Relaxed crystal structures

EuGa3Nb12O35F (P1), relaxed in r2SCAN:
{"group": "P1", "cell": {"a": 8.552, "b": 9.996, "c": 7.388, "alpha": 91.71, "beta": 84.76, "gamma": 89.63}, "sites": [["Eu", "1a", 0.0198, 1.0242, -0.0254], ["Ga", "1a", -0.0193, 0.5157, 0.0264], ["Ga", "1a", 0.0011, 0.4782, 0.4531], ["Ga", "1a", 0.0029, 0.9845, 0.4971], ["Nb", "1a", 0.5039, 0.0016, 0.2052], ["Nb", "1a", 0.523, 0.5031, 0.1918], ["Nb", "1a", 0.5174, 0.505, 0.6905], ["Nb", "1a", 0.4764, 0.998, 0.7071], ["Nb", "1a", 0.1944, 0.2834, 0.7324], ["Nb", "1a", 0.1869, 0.7321, 0.7323], ["Nb", "1a", 0.8006, 0.2472, 0.7522], ["Nb", "1a", 0.7963, 0.7441, 0.7602], ["Nb", "1a", 0.2171, 0.2539, 0.2281], ["Nb", "1a", 0.2098, 0.7351, 0.2354], ["Nb", "1a", 0.8073, 0.2489, 0.2612], ["Nb", "1a", 0.7904, 0.7582, 0.2657], ["O", "1a", -0.0229, 0.1131, 0.3026], ["O", "1a", -0.0294, 0.6202, 0.282], ["O", "1a", -0.01, 0.3854, 0.8263], ["O", "1a", -0.0178, 0.852, 0.7712], ["O", "1a", 0.0157, 0.1251, 0.6729], ["O", "1a", 0.0405, 0.6113, 0.6314], ["O", "1a", 0.0264, 0.3805, 0.1988], ["F", "1a", 0.0173, 0.8514, 0.1687], ["O", "1a", 0.4958, 0.0628, 0.9802], ["O", "1a", 0.5132, 0.578, 0.9759], ["O", "1a", 0.5107, 0.4325, 0.4689], ["O", "1a", 0.5017, 0.9345, 0.474], ["O", "1a", 0.1835, 0.2047, 0.9811], ["O", "1a", 0.8273, 0.1929, 1.0008], ["O", "1a", 0.1549, 0.6546, 0.9743], ["O", "1a", 0.8331, 0.6598, 0.9898], ["O", "1a", 0.1663, 0.3442, 0.4796], ["O", "1a", 0.8461, 0.3408, 0.5016], ["O", "1a", 0.1582, 0.8406, 0.4587], ["O", "1a", 0.8384, 0.8503, 0.4845], ["O", "1a", 0.3582, 0.1564, 0.6645], ["O", "1a", 0.3816, 0.6619, 0.6536], ["O", "1a", 0.6906, 0.1031, 0.6764], ["O", "1a", 0.7192, 0.5976, 0.6334], ["O", "1a", 0.3953, 0.3451, 0.1575], ["O", "1a", 0.374, 0.8403, 0.1534], ["O", "1a", 0.7254, 0.418, 0.1709], ["O", "1a", 0.7154, 0.9065, 0.1487], ["O", "1a", 0.3001, 0.0927, 0.2967], ["O", "1a", 0.3026, 0.5845, 0.3], ["O", "1a", 0.6286, 0.1546, 0.3063], ["O", "1a", 0.6125, 0.6655, 0.3117], ["O", "1a", 0.3154, 0.4218, 0.7941], ["O", "1a", 0.2825, 0.9057, 0.7955], ["O", "1a", 0.6336, 0.3623, 0.8033], ["O", "1a", 0.6254, 0.8493, 0.7951]]}

GaNb3O9 (Pc), relaxed in r2SCAN:
{"group": "Pc", "cell": {"a": 8.547, "b": 4.845, "c": 7.384, "beta": 84.99}, "sites": [["Ga", "2a", 0, 0.028, 0], ["Nb", "2a", 0.507, 0.0108, 0.1961], ["Nb", "2a", 0.1983, 0.5026, 0.7412], ["Nb", "2a", 0.8066, 0.4836, 0.7694], ["O", "2a", -0.0169, 0.2378, 0.3079], ["O", "2a", 0.0187, 0.2605, 0.6657], ["O", "2a", 0.5056, 0.1495, 0.9731], ["O", "2a", 0.1608, 0.3091, 0.9782], ["O", "2a", 0.8414, 0.3073, 0.9995], ["O", "2a", 0.3725, 0.3117, 0.6518], ["O", "2a", 0.7094, 0.1918, 0.6552], ["O", "2a", 0.3033, 0.1824, 0.3012], ["O", "2a", 0.6304, 0.307, 0.3082]]}

MnGa3Nb11WO36 (P1), relaxed in r2SCAN:
{"group": "P1", "cell": {"a": 8.483, "b": 9.822, "c": 7.4, "alpha": 88.17, "beta": 85.28, "gamma": 89.68}, "sites": [["Mn", "1a", 0.0102, 0.0174, -0.0163], ["Ga", "1a", 0.0056, 0.5104, -0.0167], ["Ga", "1a", -0.0057, 0.4803, 0.5181], ["Ga", "1a", -0.0063, 0.9826, 0.5263], ["Nb", "1a", 0.5094, 0.0032, 0.1982], ["W", "1a", 0.5094, 0.5096, 0.1966], ["Nb", "1a", 0.5078, 0.4975, 0.6892], ["Nb", "1a", 0.5033, 0.9921, 0.7019], ["Nb", "1a", 0.2045, 0.256, 0.7371], ["Nb", "1a", 0.1983, 0.7482, 0.7458], ["Nb", "1a", 0.8015, 0.2409, 0.7689], ["Nb", "1a", 0.8053, 0.7375, 0.7694], ["Nb", "1a", 0.2001, 0.2513, 0.2382], ["Nb", "1a", 0.1939, 0.7501, 0.2513], ["Nb", "1a", 0.8122, 0.252, 0.2695], ["Nb", "1a", 0.8144, 0.756, 0.2708], ["O", "1a", 0.9826, 0.117, 0.3225], ["O", "1a", 0.9836, 0.6165, 0.3247], ["O", "1a", 0.9819, 0.3848, 0.7919], ["O", "1a", 0.9793, 0.8719, 0.7823], ["O", "1a", 0.0221, 0.1279, 0.6837], ["O", "1a", 0.0238, 0.6279, 0.6712], ["O", "1a", 0.0106, 0.3729, 0.1632], ["O", "1a", 0.0145, 0.8518, 0.1593], ["O", "1a", 0.5051, 0.0719, 0.9726], ["O", "1a", 0.5073, 0.5748, 0.9738], ["O", "1a", 0.5019, 0.4324, 0.4683], ["O", "1a", 0.5032, 0.9289, 0.479], ["O", "1a", 0.1733, 0.1811, 0.9824], ["O", "1a", 0.8365, 0.1746, 1.0043], ["O", "1a", 0.1644, 0.6504, 0.9794], ["O", "1a", 0.8432, 0.6466, 0.9964], ["O", "1a", 0.1591, 0.3443, 0.4757], ["O", "1a", 0.8372, 0.3421, 0.4975], ["O", "1a", 0.1596, 0.8459, 0.477], ["O", "1a", 0.8357, 0.8443, 0.4942], ["O", "1a", 0.3778, 0.1591, 0.6526], ["O", "1a", 0.3775, 0.6623, 0.6498], ["O", "1a", 0.7106, 0.0922, 0.6634], ["O", "1a", 0.7121, 0.5957, 0.6467], ["O", "1a", 0.3739, 0.3567, 0.1607], ["O", "1a", 0.3662, 0.8496, 0.1594], ["O", "1a", 0.6906, 0.4042, 0.1664], ["O", "1a", 0.7076, 0.9016, 0.1575], ["O", "1a", 0.3075, 0.0976, 0.3], ["O", "1a", 0.3141, 0.5928, 0.2965], ["O", "1a", 0.6336, 0.1503, 0.3062], ["O", "1a", 0.6285, 0.6501, 0.2937], ["O", "1a", 0.3043, 0.4151, 0.7951], ["O", "1a", 0.295, 0.9103, 0.803], ["O", "1a", 0.6266, 0.3495, 0.8066], ["O", "1a", 0.6273, 0.8412, 0.8104]]}

MnGa3Nb11WO36 (P1), relaxed in r2SCANh:
{"group": "P1", "cell": {"a": 8.467, "b": 9.79, "c": 7.398, "alpha": 90.48, "beta": 85.52, "gamma": 89.99}, "sites": [["Mn", "1a", 0.9907, 0.0192, 0.0065], ["Ga", "1a", 0.9984, 0.5127, 0.0124], ["Ga", "1a", 0.0071, 0.4821, 0.4813], ["Ga", "1a", -0.0003, 0.99, 0.4972], ["Nb", "1a", 0.5086, 0.0039, 0.1979], ["Nb", "1a", 0.5031, 0.5136, 0.1903], ["W", "1a", 0.5022, 0.501, 0.6917], ["Nb", "1a", 0.5107, 0.9939, 0.697], ["Nb", "1a", 0.1971, 0.2523, 0.7424], ["Nb", "1a", 0.1892, 0.7497, 0.7516], ["Nb", "1a", 0.8058, 0.251, 0.769], ["Nb", "1a", 0.8112, 0.7368, 0.7667], ["Nb", "1a", 0.204, 0.2477, 0.2367], ["Nb", "1a", 0.1976, 0.7536, 0.2505], ["Nb", "1a", 0.8024, 0.2609, 0.2677], ["Nb", "1a", 0.809, 0.7609, 0.2686], ["O", "1a", 0.9811, 0.117, 0.3061], ["O", "1a", 0.9814, 0.6169, 0.2998], ["O", "1a", 0.9884, 0.3817, 0.8156], ["O", "1a", 0.9882, 0.8629, 0.8018], ["O", "1a", 0.0171, 0.1262, 0.6748], ["O", "1a", 0.0185, 0.6239, 0.6526], ["O", "1a", 0.0181, 0.373, 0.1797], ["O", "1a", 0.0202, 0.8538, 0.1673], ["O", "1a", 0.5039, 0.0688, 0.9758], ["O", "1a", 0.5029, 0.5745, 0.9647], ["O", "1a", 0.5036, 0.43, 0.4762], ["O", "1a", 0.51, 0.9263, 0.4739], ["O", "1a", 0.169, 0.1772, 0.9817], ["O", "1a", 0.8283, 0.1802, 0.0026], ["O", "1a", 0.162, 0.6491, 0.9742], ["O", "1a", 0.8387, 0.649, 0.9926], ["O", "1a", 0.1635, 0.3412, 0.4803], ["O", "1a", 0.8438, 0.3467, 0.5006], ["O", "1a", 0.1617, 0.8487, 0.4802], ["O", "1a", 0.843, 0.8473, 0.4961], ["O", "1a", 0.3661, 0.1479, 0.6579], ["O", "1a", 0.3724, 0.6482, 0.6522], ["O", "1a", 0.7061, 0.1008, 0.6636], ["O", "1a", 0.6961, 0.5955, 0.6515], ["O", "1a", 0.3774, 0.3462, 0.1577], ["O", "1a", 0.375, 0.8425, 0.1571], ["O", "1a", 0.7034, 0.4098, 0.1674], ["O", "1a", 0.7156, 0.9076, 0.1543], ["O", "1a", 0.3045, 0.0909, 0.3003], ["O", "1a", 0.3004, 0.59, 0.2997], ["O", "1a", 0.6286, 0.1543, 0.3107], ["O", "1a", 0.629, 0.6574, 0.3021], ["O", "1a", 0.3186, 0.4064, 0.794], ["O", "1a", 0.3101, 0.8974, 0.8002], ["O", "1a", 0.629, 0.3583, 0.7992], ["O", "1a", 0.6395, 0.8467, 0.8038]]}

MnGa3Nb12O35F (P1), relaxed in r2SCAN:
{"group": "P1", "cell": {"a": 8.57, "b": 9.835, "c": 7.348, "alpha": 91.48, "beta": 84.82, "gamma": 90.1}, "sites": [["Mn", "1a", 1.0068, 0.0265, -0.0435], ["Ga", "1a", 0.989, 0.5152, 0.019], ["Ga", "1a", 0.0044, 0.4785, 0.4563], ["Ga", "1a", 0.0032, 0.985, 0.4979], ["Nb", "1a", 0.5038, 0.0007, 0.202], ["Nb", "1a", 0.5161, 0.4969, 0.1966], ["Nb", "1a", 0.5118, 0.5011, 0.6968], ["Nb", "1a", 0.4908, 0.9955, 0.7036], ["Nb", "1a", 0.1974, 0.2714, 0.7288], ["Nb", "1a", 0.1894, 0.7396, 0.7315], ["Nb", "1a", 0.8035, 0.2489, 0.7582], ["Nb", "1a", 0.8036, 0.7427, 0.7584], ["Nb", "1a", 0.2051, 0.2407, 0.2243], ["Nb", "1a", 0.2058, 0.7379, 0.2326], ["Nb", "1a", 0.8077, 0.246, 0.2612], ["Nb", "1a", 0.7932, 0.7578, 0.261], ["O", "1a", 0.9829, 0.1162, 0.308], ["O", "1a", 0.9769, 0.6248, 0.2818], ["O", "1a", 0.9884, 0.3819, 0.825], ["O", "1a", 0.9854, 0.8618, 0.7849], ["O", "1a", 0.0189, 0.1224, 0.6774], ["O", "1a", 0.0291, 0.6179, 0.6364], ["O", "1a", 0.0242, 0.3805, 0.1964], ["F", "1a", 0.0214, 0.8681, 0.1533], ["O", "1a", 0.4993, 0.0686, 0.9791], ["O", "1a", 0.5097, 0.5751, 0.9801], ["O", "1a", 0.5043, 0.4274, 0.4734], ["O", "1a", 0.5062, 0.9286, 0.4727], ["O", "1a", 0.1693, 0.1814, 0.9806], ["O", "1a", 0.8351, 0.1784, 0.0027], ["O", "1a", 0.1561, 0.6546, 0.9725], ["O", "1a", 0.8359, 0.6571, 0.9904], ["O", "1a", 0.1643, 0.34, 0.4812], ["O", "1a", 0.8456, 0.3408, 0.503], ["O", "1a", 0.1587, 0.8426, 0.4601], ["O", "1a", 0.842, 0.8481, 0.4853], ["O", "1a", 0.3667, 0.1563, 0.6623], ["O", "1a", 0.3768, 0.657, 0.653], ["O", "1a", 0.7004, 0.099, 0.6705], ["O", "1a", 0.7135, 0.5943, 0.6413], ["O", "1a", 0.3804, 0.3424, 0.1573], ["O", "1a", 0.3757, 0.8395, 0.148], ["O", "1a", 0.7179, 0.4099, 0.1699], ["O", "1a", 0.7121, 0.9062, 0.1484], ["O", "1a", 0.3028, 0.0884, 0.3046], ["O", "1a", 0.2998, 0.5875, 0.3021], ["O", "1a", 0.6273, 0.1535, 0.3115], ["O", "1a", 0.6185, 0.6605, 0.312], ["O", "1a", 0.3103, 0.4158, 0.804], ["O", "1a", 0.2936, 0.9045, 0.7925], ["O", "1a", 0.631, 0.3552, 0.8101], ["O", "1a", 0.6306, 0.847, 0.7974]]}

MnGa3Nb11MoO36 (P1), relaxed in r2SCAN:
{"group": "P1", "cell": {"a": 8.486, "b": 9.819, "c": 7.405, "alpha": 88.18, "beta": 85.33, "gamma": 89.58}, "sites": [["Mn", "1a", 0.0152, 0.0172, 0.9814], ["Ga", "1a", 0.0046, 0.5105, 0.9832], ["Ga", "1a", 0.9924, 0.4806, 0.5176], ["Ga", "1a", 0.9957, 0.9807, 0.5279], ["Nb", "1a", 0.5042, 0.0045, 0.1992], ["Mo", "1a", 0.5174, 0.5126, 0.1935], ["Nb", "1a", 0.5084, 0.4958, 0.6854], ["Nb", "1a", 0.5026, 0.9921, 0.7025], ["Nb", "1a", 0.2041, 0.2572, 0.7358], ["Nb", "1a", 0.199, 0.7472, 0.7446], ["Nb", "1a", 0.8016, 0.2402, 0.7696], ["Nb", "1a", 0.8052, 0.7374, 0.7682], ["Nb", "1a", 0.2032, 0.2567, 0.2352], ["Nb", "1a", 0.1951, 0.7459, 0.2509], ["Nb", "1a", 0.8146, 0.247, 0.2713], ["Nb", "1a", 0.8165, 0.7598, 0.2688], ["O", "1a", 0.979, 0.1136, 0.3242], ["O", "1a", 0.9836, 0.6162, 0.3245], ["O", "1a", 0.9813, 0.3846, 0.7922], ["O", "1a", 0.9796, 0.8718, 0.7816], ["O", "1a", 0.0221, 0.1278, 0.6833], ["O", "1a", 0.0238, 0.6273, 0.6718], ["O", "1a", 0.0089, 0.3725, 0.1635], ["O", "1a", 0.0132, 0.8519, 0.1586], ["O", "1a", 0.5031, 0.0721, 0.9728], ["O", "1a", 0.5078, 0.5764, 0.975], ["O", "1a", 0.503, 0.4292, 0.4677], ["O", "1a", 0.5018, 0.9298, 0.4794], ["O", "1a", 0.1734, 0.1827, 0.9814], ["O", "1a", 0.8371, 0.1733, 0.0043], ["O", "1a", 0.1642, 0.6499, 0.9797], ["O", "1a", 0.8425, 0.6469, 0.9959], ["O", "1a", 0.1583, 0.3455, 0.4756], ["O", "1a", 0.8365, 0.3415, 0.4967], ["O", "1a", 0.16, 0.8434, 0.477], ["O", "1a", 0.8358, 0.8443, 0.4946], ["O", "1a", 0.3769, 0.159, 0.6527], ["O", "1a", 0.3787, 0.6621, 0.6498], ["O", "1a", 0.7091, 0.0925, 0.6642], ["O", "1a", 0.7125, 0.595, 0.647], ["O", "1a", 0.3736, 0.3591, 0.158], ["O", "1a", 0.3642, 0.8499, 0.1592], ["O", "1a", 0.6893, 0.4035, 0.1637], ["O", "1a", 0.7036, 0.9017, 0.1598], ["O", "1a", 0.3051, 0.0992, 0.3003], ["O", "1a", 0.3156, 0.5922, 0.297], ["O", "1a", 0.6322, 0.1513, 0.3052], ["O", "1a", 0.6298, 0.6501, 0.295], ["O", "1a", 0.3049, 0.4157, 0.794], ["O", "1a", 0.2938, 0.9099, 0.8029], ["O", "1a", 0.6275, 0.35, 0.8076], ["O", "1a", 0.6269, 0.8409, 0.8104]]}

MnGa3Nb11WO36 (P1), relaxed in r2SCAN:
{"group": "P1", "cell": {"a": 8.535, "b": 10.135, "c": 7.38, "alpha": 89.33, "beta": 85.13, "gamma": 85.86}, "sites": [["Mn", "1a", 0.9156, 0.981, 0.0225], ["Ga", "1a", 0.8964, 0.4643, 0.0209], ["Ga", "1a", 0.9599, 0.4758, 0.548], ["Ga", "1a", 0.9622, 0.9761, 0.5519], ["Nb", "1a", 0.5166, 0.0159, 0.1982], ["W", "1a", 0.5119, 0.5202, 0.1984], ["Nb", "1a", 0.4894, 0.4892, 0.6936], ["Nb", "1a", 0.4861, 0.983, 0.7069], ["Nb", "1a", 0.1961, 0.2499, 0.7295], ["Nb", "1a", 0.1928, 0.746, 0.738], ["Nb", "1a", 0.7971, 0.2255, 0.7609], ["Nb", "1a", 0.8046, 0.7253, 0.7621], ["Nb", "1a", 0.2138, 0.277, 0.2305], ["Nb", "1a", 0.2121, 0.7739, 0.2375], ["Nb", "1a", 0.8113, 0.2336, 0.2818], ["Nb", "1a", 0.8159, 0.7383, 0.2792], ["O", "1a", 0.9414, 0.0833, 0.329], ["O", "1a", 0.9357, 0.5842, 0.3337], ["O", "1a", 0.9562, 0.3809, 0.7966], ["O", "1a", 0.9666, 0.8698, 0.7874], ["O", "1a", 0.0322, 0.1313, 0.6748], ["O", "1a", 0.0363, 0.628, 0.6663], ["O", "1a", -0.0065, 0.3474, 0.1787], ["O", "1a", -0.0017, 0.8325, 0.1785], ["O", "1a", 0.5153, 0.068, 0.9604], ["O", "1a", 0.5096, 0.5674, 0.9664], ["O", "1a", 0.517, 0.4434, 0.4539], ["O", "1a", 0.513, 0.9419, 0.4675], ["O", "1a", 0.1935, 0.2138, 0.9748], ["O", "1a", 0.8344, 0.1716, 0.003], ["O", "1a", 0.1966, 0.7014, 0.9765], ["O", "1a", 0.8479, 0.644, 0.9976], ["O", "1a", 0.1447, 0.3517, 0.477], ["O", "1a", 0.8292, 0.3235, 0.5035], ["O", "1a", 0.1469, 0.8522, 0.4741], ["O", "1a", 0.8279, 0.8222, 0.5026], ["O", "1a", 0.3819, 0.1601, 0.6515], ["O", "1a", 0.3863, 0.6632, 0.6479], ["O", "1a", 0.7419, 0.0711, 0.6563], ["O", "1a", 0.737, 0.5756, 0.6554], ["O", "1a", 0.3821, 0.3741, 0.162], ["O", "1a", 0.368, 0.8758, 0.1586], ["O", "1a", 0.7062, 0.4121, 0.15], ["O", "1a", 0.7089, 0.9042, 0.1551], ["O", "1a", 0.3014, 0.1179, 0.2924], ["O", "1a", 0.3123, 0.6103, 0.2907], ["O", "1a", 0.6145, 0.1669, 0.2944], ["O", "1a", 0.6139, 0.6609, 0.28], ["O", "1a", 0.3013, 0.4179, 0.7645], ["O", "1a", 0.296, 0.9142, 0.7755], ["O", "1a", 0.6197, 0.3392, 0.7957], ["O", "1a", 0.6241, 0.8328, 0.8021]]}
